Relaxed structures from a DFT study of N on O's site next to interstitial H in SiO2 (P3221)

They can include metastable forms, forms that only their symmetry keeps from distorting, and reference structures, such as a clean host or a free molecule. Many lattices were held, and may come from another functional. Learned potentials proposed many of the starting structures, and made any amorphous part.

A supercell with the defect (1 H, 1 N, 47 O and 24 Si atoms), relaxed in r2SCAN:
73
Lattice="0 -8.5203 -5.416 0 8.5203 -5.416 9.8384 0 -5.416" pbc="T T T"
O 8.05 0.639 -13.811
O 6.249 -1.172 -13.251
O 8.759 3.121 -13.287
Si 9.671 -4.269 -12.607
Si 7.172 -0.006 -12.623
Si 9.698 4.254 -12.636
O 8.725 -3.115 -11.999
O 8.758 5.388 -11.975
O 6.231 1.115 -11.947
O 3.216 -0.603 -11.46
O 8.153 -0.61 -11.487
O 5.725 3.644 -11.469
Si 3.751 -1.99 -10.832
Si 8.671 -1.991 -10.837
Si 6.226 2.261 -10.807
Si 8.672 6.507 -10.817
O 2.813 2.52 -10.251
O 7.682 -5.938 -10.187
O 5.208 -1.752 -10.184
O 7.704 2.479 -10.199
O 2.754 -2.511 -9.668
O 7.675 -2.48 -9.663
N 0.318 1.562 -9.694
H 0.469 0.562 -9.589
O 5.247 1.801 -9.608
O 7.676 6.017 -9.644
Si 8.66 -6.524 -9.033
Si 1.304 -2.28 -9.007
Si 6.214 -2.251 -9.021
Si 3.756 2.024 -9.035
Si 8.699 1.989 -9.022
Si 6.206 6.251 -9.022
O 5.702 -3.64 -8.384
O 3.224 0.632 -8.412
O 8.187 0.597 -8.387
O 5.666 4.86 -8.412
O 0.791 -3.655 -8.346
O 3.857 -5.433 -7.858
O 1.368 -1.129 -7.872
O 6.281 -1.131 -7.856
O 3.774 3.131 -7.855
O 8.749 3.107 -7.855
Si 4.779 -4.276 -7.218
Si 2.32 0.007 -7.228
Si 7.239 0.002 -7.22
Si 4.734 4.268 -7.231
O 1.453 -7.301 -6.696
O 3.829 -3.138 -6.581
O 1.381 1.131 -6.562
O 6.329 1.172 -6.589
O 3.814 5.428 -6.594
O 3.27 -0.623 -6.087
O 0.801 3.641 -6.056
O 5.678 3.661 -6.071
O 0.736 -4.872 -5.992
O 8.159 -0.63 -6.049
Si 1.335 -6.272 -5.448
Si 3.771 -2.007 -5.429
Si 1.322 2.259 -5.408
Si 6.243 2.294 -5.429
O 0.298 -1.761 -4.789
O 5.23 -1.762 -4.789
O 2.784 2.494 -4.77
O 0.289 6.767 -4.741
O 2.762 -2.493 -4.265
O 5.255 1.765 -4.267
O 0.325 1.764 -4.238
Si 1.303 -2.254 -3.622
Si 3.799 1.982 -3.621
O 0.787 -3.631 -2.964
O 3.318 0.566 -3.012
O 1.38 -1.125 -2.467
Si 2.345 0.009 -1.848

A supercell with the defect (1 H, 1 N, 47 O and 24 Si atoms), relaxed in HSE06:
73
Lattice="0 -8.5203 -5.416 0 8.5203 -5.416 9.8384 0 -5.416" pbc="T T T"
O 8.051 0.655 -13.8
O 6.263 -1.166 -13.26
O 8.768 3.133 -13.297
Si 9.678 -4.268 -12.609
Si 7.18 -0.006 -12.622
Si 9.708 4.253 -12.636
O 8.734 -3.122 -11.991
O 8.773 5.378 -11.964
O 6.239 1.101 -11.934
O 3.221 -0.615 -11.471
O 8.163 -0.619 -11.498
O 5.732 3.629 -11.483
Si 3.748 -1.996 -10.832
Si 8.668 -1.996 -10.837
Si 6.223 2.254 -10.807
Si 8.671 6.501 -10.817
O 7.667 -5.937 -10.177
O 5.192 -1.75 -10.171
O 2.797 2.519 -10.239
O 7.691 2.479 -10.188
O 2.74 -2.514 -9.682
O 7.66 -2.479 -9.677
N 0.302 1.561 -9.703
O 7.664 6.015 -9.658
H 0.447 0.563 -9.596
O 5.232 1.804 -9.619
Si 8.655 -6.516 -9.033
Si 1.302 -2.275 -9.007
Si 6.211 -2.244 -9.022
Si 3.751 2.031 -9.035
Si 8.696 1.996 -9.023
Si 6.205 6.255 -9.022
O 5.705 -3.627 -8.374
O 3.23 0.644 -8.402
O 8.193 0.611 -8.376
O 5.672 4.87 -8.402
O 0.796 -3.644 -8.337
O 3.865 -5.423 -7.868
O 1.382 -1.123 -7.881
O 6.293 -1.121 -7.866
O 3.78 3.143 -7.866
O 8.757 3.119 -7.866
Si 4.787 -4.276 -7.219
Si 2.33 0.005 -7.227
Si 7.248 0.002 -7.22
Si 4.741 4.267 -7.232
O 1.457 -7.312 -6.684
O 3.839 -3.149 -6.569
O 1.392 1.119 -6.551
O 6.339 1.159 -6.576
O 3.825 5.419 -6.585
O 3.28 -0.636 -6.098
O 8.167 -0.644 -6.061
O 0.809 3.626 -6.069
O 5.679 3.645 -6.082
O 0.738 -4.883 -6.002
Si 1.328 -6.277 -5.446
Si 3.77 -2.013 -5.428
Si 1.32 2.252 -5.409
Si 6.238 2.286 -5.428
O 0.285 -1.762 -4.776
O 5.218 -1.762 -4.776
O 2.772 2.493 -4.759
O 0.276 6.769 -4.727
O 2.749 -2.49 -4.276
O 0.312 1.767 -4.25
O 5.24 1.764 -4.277
Si 1.3 -2.248 -3.622
Si 3.794 1.988 -3.62
O 0.794 -3.62 -2.955
O 3.319 0.579 -3.001
O 1.389 -1.117 -2.476
Si 2.35 0.009 -1.847

A supercell with the defect (1 H, 1 N, 47 O and 24 Si atoms), relaxed in PBEsol:
73
Lattice="0 -8.5203 -5.416 0 8.5203 -5.416 9.8384 0 -5.416" pbc="T T T"
O 8.044 0.617 -13.831
O 8.748 3.104 -13.268
O 6.234 -1.188 -13.233
Si 9.663 -4.27 -12.605
Si 7.163 -0.006 -12.624
Si 9.692 4.254 -12.635
O 8.709 -3.102 -12.014
O 6.212 1.128 -11.965
O 8.745 5.404 -11.994
O 8.151 -0.587 -11.47
O 5.722 3.666 -11.452
O 3.211 -0.581 -11.441
Si 3.753 -1.983 -10.831
Si 8.675 -1.983 -10.835
Si 6.228 2.268 -10.808
Si 8.674 6.516 -10.817
O 2.83 2.532 -10.264
O 7.703 -5.923 -10.201
O 5.226 -1.741 -10.201
O 7.722 2.488 -10.216
O 2.771 -2.521 -9.652
N 0.333 1.546 -9.688
O 7.694 -2.487 -9.644
H 0.48 0.532 -9.594
O 5.264 1.792 -9.592
O 7.695 6.003 -9.628
Si 8.667 -6.534 -9.035
Si 1.306 -2.286 -9.005
Si 6.217 -2.256 -9.02
Si 3.758 2.018 -9.035
Si 8.702 1.982 -9.022
Si 6.21 6.242 -9.022
O 0.787 -3.676 -8.362
O 5.699 -3.661 -8.402
O 3.221 0.61 -8.431
O 8.184 0.575 -8.404
O 5.66 4.838 -8.43
O 1.35 -1.14 -7.851
O 3.839 -5.447 -7.839
O 6.261 -1.142 -7.838
O 3.758 3.115 -7.835
O 8.73 3.094 -7.837
Si 4.77 -4.275 -7.218
Si 2.312 0.01 -7.227
Si 7.228 0.004 -7.22
Si 4.725 4.268 -7.231
O 1.443 -7.282 -6.721
O 3.811 -3.122 -6.601
O 1.364 1.15 -6.581
O 6.312 1.19 -6.607
O 3.795 5.442 -6.612
O 3.268 -0.598 -6.068
O 5.674 3.686 -6.051
O 0.731 -4.854 -5.972
O 8.152 -0.607 -6.03
O 0.801 3.667 -6.035
Si 1.338 -6.268 -5.448
Si 3.776 -1.997 -5.429
Si 1.327 2.269 -5.407
Si 6.248 2.305 -5.428
O 0.319 -1.75 -4.805
O 5.252 -1.751 -4.807
O 2.804 2.504 -4.786
O 0.305 6.786 -4.752
O 2.783 -2.501 -4.248
O 0.344 1.756 -4.222
O 5.277 1.758 -4.249
Si 1.308 -2.26 -3.622
Si 3.804 1.975 -3.62
O 0.786 -3.654 -2.983
O 3.321 0.542 -3.03
O 1.364 -1.139 -2.448
Si 2.34 0.009 -1.85

A supercell with the defect (1 H, 1 N, 47 O and 24 Si atoms), relaxed in RPBE:
73
Lattice="0 -8.5203 -5.416 0 8.5203 -5.416 9.8384 0 -5.416" pbc="T T T"
O 8.045 0.6 -13.845
O 6.223 -1.198 -13.221
O 8.719 3.097 -13.249
Si 9.659 -4.268 -12.61
Si 7.158 -0.006 -12.625
Si 9.678 4.254 -12.637
O 8.703 -3.087 -12.03
O 6.199 1.138 -11.98
O 8.726 5.417 -12.011
O 8.153 -0.567 -11.459
O 3.212 -0.565 -11.428
O 5.718 3.683 -11.444
Si 3.762 -1.977 -10.833
Si 8.683 -1.974 -10.837
Si 6.23 2.274 -10.81
Si 8.682 6.523 -10.818
O 2.844 2.538 -10.273
O 7.71 -5.917 -10.212
O 5.246 -1.731 -10.215
O 7.733 2.499 -10.228
N 0.344 1.564 -9.67
O 2.795 -2.533 -9.641
O 7.713 -2.495 -9.634
H 0.496 0.56 -9.581
O 5.277 1.782 -9.583
O 7.715 5.996 -9.616
Si 8.662 -6.534 -9.032
Si 1.317 -2.298 -9.009
Si 6.225 -2.263 -9.022
Si 3.762 2.01 -9.034
Si 8.702 1.979 -9.023
Si 6.218 6.234 -9.021
O 0.791 -3.699 -8.381
O 5.698 -3.677 -8.417
O 3.224 0.592 -8.437
O 8.18 0.563 -8.413
O 5.669 4.818 -8.439
O 3.82 -5.45 -7.832
O 1.345 -1.159 -7.838
O 6.252 -1.154 -7.825
O 3.745 3.108 -7.826
O 8.714 3.089 -7.826
Si 4.761 -4.272 -7.221
Si 2.307 0.005 -7.223
Si 7.222 0.004 -7.217
Si 4.72 4.267 -7.232
O 1.42 -7.281 -6.722
O 3.797 -3.11 -6.613
O 1.346 1.153 -6.593
O 6.292 1.194 -6.617
O 3.785 5.454 -6.628
O 0.738 -4.834 -5.968
O 3.268 -0.58 -6.049
O 8.155 -0.588 -6.016
O 0.795 3.682 -6.028
O 5.668 3.7 -6.036
Si 1.341 -6.256 -5.447
Si 3.78 -1.993 -5.425
Si 1.325 2.274 -5.41
Si 6.244 2.308 -5.426
O 0.336 -1.737 -4.816
O 5.268 -1.748 -4.815
O 2.814 2.511 -4.801
O 0.328 6.781 -4.772
O 2.797 -2.512 -4.233
O 0.354 1.749 -4.212
O 5.284 1.746 -4.235
Si 1.31 -2.268 -3.62
Si 3.8 1.97 -3.62
O 0.777 -3.674 -3.001
O 3.308 0.531 -3.037
O 1.348 -1.154 -2.429
Si 2.327 0.007 -1.844
